Relaxed crystal structures

LiTaWO6 (P42nm), relaxed in r2SCAN:
{"group": "P4_2nm", "cell": {"a": 4.733, "c": 8.985}, "sites": [["Li", "2a", 0, 0, 0], ["Ta", "2a", 0, 0, 0.3317], ["W", "2a", 0, 0, 0.6705], ["O", "4c", 0.3151, 0.3151, 0.007], ["O", "4c", 0.2953, 0.2953, 0.3173], ["O", "4c", 0.2865, 0.2865, 0.6827]]}

LiWSbO6 (P-421m), relaxed in r2SCAN:
{"group": "P-42_1m", "cell": {"a": 4.616, "c": 9.387}, "sites": [["Li", "2c", 0, 0.5, 0.0827], ["Sb", "2c", 0, 0.5, 0.4139], ["W", "2c", 0, 0.5, 0.775], ["O", "4e", 0.1947, 0.6947, 0.5794], ["O", "4e", 0.2025, 0.7025, 0.8951], ["O", "4e", 0.21, 0.71, 0.2669]]}

LiGeTaWO8 (P-421m), relaxed in r2SCAN:
{"group": "P-42_1m", "cell": {"a": 4.602, "c": 12.211}, "sites": [["Li", "2c", 0, 0.5, 0.0593], ["Ta", "2c", 0, 0.5, 0.315], ["Ge", "2c", 0, 0.5, 0.5608], ["W", "2c", 0, 0.5, 0.8249], ["O", "4e", 0.1918, 0.6918, 0.675], ["O", "4e", 0.2039, 0.7039, 0.9177], ["O", "4e", 0.2129, 0.7129, 0.2082], ["O", "4e", 0.1953, 0.6953, 0.4451]]}

LiTiWSbO8 (P-421m), relaxed in r2SCAN:
{"group": "P-42_1m", "cell": {"a": 4.621, "c": 12.341}, "sites": [["Li", "2c", 0, 0.5, 0.0623], ["Sb", "2c", 0, 0.5, 0.3146], ["Ti", "2c", 0, 0.5, 0.5664], ["W", "2c", 0, 0.5, 0.8286], ["O", "4e", 0.1965, 0.6965, 0.6791], ["O", "4e", 0.2019, 0.7019, 0.9203], ["O", "4e", 0.2113, 0.7113, 0.2033], ["O", "4e", 0.1945, 0.6945, 0.4403]]}

LiPa3O8 (P-6), relaxed in r2SCAN:
{"group": "P-6", "cell": {"a": 6.953, "c": 4.255}, "sites": [["Li", "1d", "1/3", "2/3", 0.5], ["Pa", "3j", 0.3519, 0.0053, 0], ["O", "3j", 0.7472, -0.0002, 0], ["O", "1c", "1/3", "2/3", 0], ["O", "1e", "2/3", "1/3", 0], ["O", "3k", 0.3642, 0.9656, 0.5]]}

LiPa3O8 (Pm-3m), relaxed in r2SCAN:
{"group": "Pm-3m", "cell": {"a": 5.32}, "sites": [["Li", "1a", 0, 0, 0], ["Pa", "3c", 0, 0.5, 0.5], ["O", "8g", 0.2571, 0.2571, 0.2571]]}

LiPa3O8 (I4/mmm), relaxed in r2SCAN:
{"group": "I4/mmm", "cell": {"a": 5.328, "c": 10.636}, "sites": [["Li", "2a", 0, 0, 0], ["Pa", "2b", 0, 0, 0.5], ["Pa", "4d", 0, 0.5, 0.25], ["O", "16m", 0.258, 0.258, 0.1288]]}

LiPa2TaO8 (P-42m), relaxed in r2SCAN:
{"group": "P-42m", "cell": {"a": 5.316, "c": 5.144}, "sites": [["Li", "1a", 0, 0, 0], ["Ta", "1d", 0.5, 0.5, 0], ["Pa", "2f", 0.5, 0, 0.5], ["O", "4n", 0.3001, 0.3001, 0.2253], ["O", "4n", 0.2173, 0.2173, 0.7178]]}

LiPa3O8 (P-62c), relaxed in r2SCAN:
{"group": "P-62c", "cell": {"a": 6.948, "c": 8.538}, "sites": [["Li", "2c", "1/3", "2/3", 0.25], ["Pa", "6g", 0.3493, 0, 0], ["O", "6g", 0.7466, 0, 0], ["O", "4f", "1/3", "2/3", 0.0099], ["O", "6h", 0.3663, 0.9718, 0.25]]}

LiPa2TaO8 (C2221), relaxed in r2SCAN:
{"group": "C222_1", "cell": {"a": 7.169, "b": 11.155, "c": 8.26}, "sites": [["Li", "4a", 0.3215, 0, 0], ["Pa", "4b", 0, 0.9716, 0.25], ["Pa", "4b", 0, 0.3406, 0.25], ["Ta", "4b", 0, 0.6597, 0.25], ["O", "4a", 0.0391, 0, 0], ["O", "8c", 0.9872, 0.3577, 0.9896], ["O", "4b", 0, 0.1581, 0.25], ["O", "8c", 0.3172, 0.0154, 0.2445], ["O", "8c", 0.3204, 0.291, 0.2529]]}

LiPa3O8 (Pm-3m), relaxed in HSEsol:
{"group": "Pm-3m", "cell": {"a": 5.262}, "sites": [["Li", "1a", 0, 0, 0], ["Pa", "3c", 0, 0.5, 0.5], ["O", "8g", 0.2573, 0.2573, 0.2573]]}

LiPa3O8 (I4/mmm), relaxed in r2SCAN:
{"group": "I4/mmm", "cell": {"a": 5.324, "c": 21.277}, "sites": [["Li", "4e", 0, 0, 0.123], ["Pa", "4c", 0, 0.5, 0], ["Pa", "4d", 0, 0.5, 0.25], ["Pa", "4e", 0, 0, 0.3749], ["O", "16m", 0.2568, 0.2568, 0.0607], ["O", "16m", 0.2583, 0.2583, 0.1894]]}
